Relaxed surfaces of La2Au3Ge (Fmmm)

Miller indices refer to the conventional cell with roughly a = 7.7 Å, b = 9.3 Å, c = 16.3 Å. A slab's termination, or an adsorbate's site, needn't be the most stable one. Unless it was free, the lattice is the bulk crystal's, which may come from another functional.

A (111) slab (12 Au, 4 Ge and 8 La atoms), relaxed in r2SCAN with the first 12 atoms held:
24
Lattice="6.0472 0 0 -2.4987 8.5725 0 0 0 25.0723" pbc="T T F"
Au 4.997 0.533 10.707
Au 0.662 4.676 10.71
La 1.974 1.7 11.14
La 3.682 6.014 11.066
Ge 4.997 2.985 11.616
Au 0.662 7.261 11.668
Au 3.285 3.678 13.405
Ge -1.05 7.954 13.456
La 4.472 0.666 13.932
La 0.266 4.925 14.006
Au 1.449 1.834 14.365
Au 3.285 6.263 14.362
Ge 2.643 1.378 7.831
Au 4.364 5.706 8.131
La -0.655 2.673 8.403
La 1.231 7.127 8.529
Au 2.358 3.802 8.686
Au -1.689 8.429 8.741
Au -0.411 2.51 16.331
Au 1.59 7.138 16.386
La 2.716 3.812 16.543
La -1.444 8.266 16.67
Au -0.417 5.233 16.942
Ge 3.803 0.989 17.242

A (111) slab with H added as an adsorbate (12 Au, 4 Ge, 1 H and 8 La atoms), relaxed in r2SCAN with the first 12 atoms held:
25
Lattice="6.0472 0 0 -2.4987 8.5725 0 0 0 25.0723" pbc="T T F"
Ge 2.643 1.378 6.581
Au 4.364 5.706 6.881
La -0.655 2.673 7.153
La 1.231 7.127 7.279
Au 2.358 3.802 7.436
Au -1.689 8.429 7.491
Au 4.997 0.533 9.457
Au 0.662 4.676 9.46
La 3.682 6.014 9.816
La 1.974 1.7 9.89
Ge 4.997 2.985 10.366
Au 0.662 7.261 10.418
Au 3.316 3.692 12.216
Ge -0.901 7.949 12.35
La 4.69 0.707 12.582
La 0.335 4.842 12.671
Au 3.347 6.277 13.175
Au 1.735 1.759 13.444
Au 1.367 7.249 14.905
Au -0.488 2.555 15.023
La 2.63 4.097 15.425
La -1.665 8.19 15.571
Ge 3.556 1.117 15.683
Au -0.397 5.238 15.7
H 4.118 5.87 16.507

A (111) slab with H added as an adsorbate (12 Au, 4 Ge, 1 H and 8 La atoms), relaxed in r2SCAN with the first 12 atoms held:
25
Lattice="6.0472 0 0 -2.4987 8.5725 0 0 0 25.0723" pbc="T T F"
Ge 2.643 1.378 6.581
Au 4.364 5.706 6.881
La -0.655 2.673 7.153
La 1.231 7.127 7.279
Au 2.358 3.802 7.436
Au -1.689 8.429 7.491
Au 4.997 0.533 9.457
Au 0.662 4.676 9.46
La 3.682 6.014 9.816
La 1.974 1.7 9.89
Ge 4.997 2.985 10.366
Au 0.662 7.261 10.418
Au 3.323 3.69 12.184
Ge -1.005 7.967 12.303
La 0.295 4.952 12.649
La 4.513 0.638 12.651
Au 1.475 1.864 13.142
Au 3.333 6.248 13.227
Au -0.496 2.568 14.968
Au 1.447 7.168 15.044
La 2.64 3.869 15.277
La -1.598 8.303 15.49
Au -0.562 5.288 15.571
Ge 3.826 0.974 16.137
H 4.931 0.558 17.221

A (111) slab with H added as an adsorbate (12 Au, 4 Ge, 1 H and 8 La atoms), relaxed in r2SCAN with the first 12 atoms held:
25
Lattice="6.0472 0 0 -2.4987 8.5725 0 0 0 25.0723" pbc="T T F"
Ge 2.643 1.378 6.581
Au 4.364 5.706 6.881
La -0.655 2.673 7.153
La 1.231 7.127 7.279
Au 2.358 3.802 7.436
Au -1.689 8.429 7.491
Au 4.997 0.533 9.457
Au 0.662 4.676 9.46
La 3.682 6.014 9.816
La 1.974 1.7 9.89
Ge 4.997 2.985 10.366
Au 0.662 7.261 10.418
Au 3.31 3.694 12.148
Ge -1.06 7.966 12.236
La 4.469 0.636 12.702
La 0.281 4.965 12.671
Au 1.391 1.904 13.049
Au 3.312 6.228 13.229
H 2.876 1.312 14.833
Au -0.405 2.489 15.089
La 2.705 3.809 15.239
Au 1.629 7.126 15.22
La -1.404 8.246 15.373
Au -0.416 5.223 15.595
Ge 3.835 0.973 16.193

A (111) slab with CO added as an adsorbate (12 Au, 1 C, 4 Ge, 8 La and 1 O atoms), relaxed in r2SCAN with the first 12 atoms held:
26
Lattice="6.0472 0 0 -2.4987 8.5725 0 0 0 25.0723" pbc="T T F"
Ge 2.643 1.378 6.581
Au 4.364 5.706 6.881
La -0.655 2.673 7.153
La 1.231 7.127 7.279
Au 2.358 3.802 7.436
Au -1.689 8.429 7.491
Au 4.997 0.533 9.457
Au 0.662 4.676 9.46
La 3.682 6.014 9.816
La 1.974 1.7 9.89
Ge 4.997 2.985 10.366
Au 0.662 7.261 10.418
Au 3.388 3.695 12.226
Ge -1.037 7.966 12.204
La 4.591 0.633 12.65
La 0.38 4.923 12.666
Au 1.606 1.824 13.179
Au 3.431 6.222 13.281
Au -0.345 2.634 14.997
Au 1.664 7.235 15.182
La 2.714 3.947 15.495
Au -0.361 5.339 15.563
La -1.393 8.325 15.569
Ge 3.897 1.099 15.872
C 3.923 6.215 16.854
O 3.396 5.391 17.543

A (111) slab with CO added as an adsorbate (12 Au, 1 C, 4 Ge, 8 La and 1 O atoms), relaxed in r2SCAN with the first 12 atoms held:
26
Lattice="6.0472 0 0 -2.4987 8.5725 0 0 0 25.0723" pbc="T T F"
Ge 2.643 1.378 6.581
Au 4.364 5.706 6.881
La -0.655 2.673 7.153
La 1.231 7.127 7.279
Au 2.358 3.802 7.436
Au -1.689 8.429 7.491
Au 4.997 0.533 9.457
Au 0.662 4.676 9.46
La 3.682 6.014 9.816
La 1.974 1.7 9.89
Ge 4.997 2.985 10.366
Au 0.662 7.261 10.418
Au 3.365 3.683 12.246
Ge -0.944 7.951 12.286
La 4.699 0.661 12.588
La 0.381 4.867 12.649
Au 3.438 6.237 13.274
Au 1.726 1.75 13.363
Au -0.432 2.569 14.993
Au 1.423 7.207 14.959
La 2.632 4.016 15.519
Au -0.496 5.27 15.561
Ge 3.645 1.1 15.654
La -1.593 8.281 15.651
C 3.846 5.782 16.988
O 3.989 6.764 17.662

A (111) slab (12 Au, 4 Ge and 8 La atoms), relaxed in r2SCAN with the first 12 atoms held:
24
Lattice="6.0472 0 0 -2.4987 8.5725 0 0 0 25.0723" pbc="T T F"
Ge 2.643 1.378 6.581
Au 4.364 5.706 6.881
La -0.655 2.673 7.153
La 1.231 7.127 7.279
Au 2.358 3.802 7.436
Au -1.689 8.429 7.491
Au 4.997 0.533 9.457
Au 0.662 4.676 9.46
La 3.682 6.014 9.816
La 1.974 1.7 9.89
Ge 4.997 2.985 10.366
Au 0.662 7.261 10.418
Au 3.338 3.695 12.187
Ge -1.023 7.964 12.237
La 4.555 0.653 12.655
La 0.332 4.93 12.676
Au 1.554 1.843 13.191
Au 3.368 6.24 13.238
Au -0.399 2.545 15.05
Au 1.582 7.172 15.131
La 2.712 3.858 15.343
La -1.446 8.299 15.459
Au -0.435 5.271 15.622
Ge 3.799 1.034 15.952

A (111) slab (12 Au, 4 Ge and 8 La atoms), relaxed in r2SCAN with the first 12 atoms held:
24
Lattice="6.0472 0 0 -2.4987 8.5725 0 0 0 24.8819" pbc="T T F"
Au 3.285 3.678 10.517
Ge -1.05 7.954 10.569
La 4.472 0.666 11.045
La 0.266 4.925 11.119
Au 1.449 1.834 11.477
Au 3.285 6.263 11.474
Au -0.388 2.608 13.407
Au 1.449 7.037 13.405
La 2.632 3.946 13.763
La -1.575 8.204 13.837
Ge 3.948 0.917 14.313
Au -0.388 5.192 14.365
Au 4.987 0.562 7.98
Au 0.671 4.662 8.076
La 3.626 6.061 8.334
La 1.84 1.749 8.379
Ge 4.743 3.079 8.373
Au 0.659 7.284 8.762
Au 2.239 1.587 16.119
La -0.729 2.809 16.548
Ge 4.201 5.792 16.509
La 1.058 7.122 16.503
Au 2.227 4.209 16.806
Au -2.089 8.308 16.902

A (102) slab (24 Au, 8 Ge and 16 La atoms), relaxed in r2SCAN with the first 24 atoms held:
48
Lattice="9.2647 0 0 4.6323 11.1831 0 0 0 25.0855" pbc="T T F"
Au 4.632 6.861 10.614
Au 2.235 1.364 10.707
Au 7.03 1.364 10.707
Ge 9.265 6.95 10.701
La 2.316 4.614 11.146
La 6.948 4.614 11.146
La 9.265 10.277 11.072
La 4.632 10.134 11.22
Ge 9.265 2.278 11.59
Au 7.03 7.864 11.585
Au 11.499 7.864 11.585
Au 4.632 2.368 11.677
Au 9.265 4.158 13.408
Ge 4.632 4.248 13.495
Au 7.03 9.845 13.501
Au 11.499 9.845 13.501
La 2.316 1.912 13.94
La 6.948 1.912 13.94
La 4.632 7.575 13.866
La 9.265 7.432 14.014
Au 2.398 5.162 14.379
Au 6.867 5.162 14.379
Ge 9.265 10.759 14.384
Au 4.632 10.849 14.471
Ge 4.632 9.435 7.867
Au 2.369 3.928 8.123
Au 6.895 3.928 8.123
Au 9.265 9.591 8.106
La 9.265 1.806 8.429
La 6.836 7.386 8.395
La 11.694 7.386 8.395
La 4.632 1.77 8.607
Ge 4.632 5.056 8.646
Au 6.733 10.588 8.755
Au 11.797 10.588 8.755
Au 9.265 5.113 8.854
Au 4.632 1.413 16.231
Au 6.733 7.121 16.33
Au 11.797 7.121 16.33
Ge 9.265 1.47 16.439
La 9.265 4.756 16.478
La 4.632 4.72 16.657
La 6.836 10.323 16.691
La 11.694 10.323 16.691
Au 2.263 2.598 16.963
Au 7.002 2.598 16.963
Au 9.265 8.118 16.98
Ge 4.632 8.274 17.218

A (110) slab (24 Au, 8 Ge and 16 La atoms), relaxed in r2SCAN with the first 18 atoms held:
48
Lattice="6.0472 0 0 0 16.0774 0 0 0 27.6554" pbc="T T F"
Au 4.997 2.774 12.339
La 1.974 4.019 12.339
Ge 4.997 5.39 12.339
Ge 4.997 10.688 12.339
La 1.974 12.058 12.339
Au 4.997 13.303 12.339
La 0.133 0 13.749
Au 3.285 6.661 13.775
Au 3.285 9.417 13.775
Au 3.161 1.378 13.88
La 0.266 8.039 13.907
Au 3.161 14.699 13.88
Ge 1.449 2.649 15.317
La 4.472 4.019 15.317
Au 1.449 5.265 15.317
Au 1.449 10.813 15.317
La 4.472 12.058 15.317
Ge 1.449 13.428 15.317
Au 4.382 6.649 8.161
La 1.167 8.039 8.18
Au 4.382 9.429 8.161
Au 2.343 5.113 9.321
Au 2.343 10.964 9.321
Ge 2.639 2.567 9.401
Ge 2.639 13.511 9.401
La 5.401 3.931 9.457
La 5.401 12.146 9.457
La 3.793 0 10.83
Au 0.852 1.394 10.806
Au 0.852 14.684 10.806
Au 0.629 6.661 10.857
La 3.675 8.039 10.878
Au 0.629 9.417 10.857
La 2.771 0 16.777
Au 5.817 1.378 16.798
Au 5.594 6.645 16.85
La 2.654 8.039 16.826
Au 5.594 9.432 16.85
Au 5.817 14.699 16.798
La 1.046 4.108 18.199
La 1.046 11.97 18.199
Au 4.103 2.926 18.334
Ge 3.808 5.472 18.254
Ge 3.808 10.606 18.254
Au 4.103 13.152 18.334
La 5.279 0 19.476
Au 2.065 1.39 19.495
Au 2.065 14.687 19.495

A (101) slab (18 Au, 6 Ge and 12 La atoms), relaxed in r2SCAN with the first 14 atoms held:
36
Lattice="8.9292 0 0 0 9.2647 0 0 0 25.9531" pbc="T T F"
La 8.128 0 11.134
La 8.038 4.632 11.319
Ge 4.852 0 11.823
Au 4.74 4.632 11.769
Au 5.996 2.235 12.377
Au 5.996 7.03 12.377
La 2.772 2.316 12.977
La 2.772 6.948 12.977
Au 8.478 2.235 13.576
Au 8.478 7.03 13.576
Ge 0.693 0 14.13
Au 0.805 4.632 14.184
La 6.436 4.632 14.634
La 6.346 0 14.819
La 0.565 0 8.098
Au 6.361 0 8.562
Ge 6.265 4.632 8.593
Au 7.63 2.509 8.968
Au 7.63 6.756 8.968
La 4.484 2.406 9.517
La 4.484 6.859 9.517
Au 1.259 2.392 10.014
Au 1.259 6.873 10.014
Au 2.573 0 10.512
Ge 2.339 4.632 10.596
Au 2.972 0 15.441
Ge 3.205 4.632 15.357
Au 4.286 2.392 15.939
Au 4.286 6.873 15.939
La 1.061 2.406 16.436
La 1.061 6.859 16.436
Au 6.845 2.509 16.985
Au 6.845 6.756 16.985
Au 8.114 0 17.391
Ge 8.209 4.632 17.36
La 4.98 0 17.855
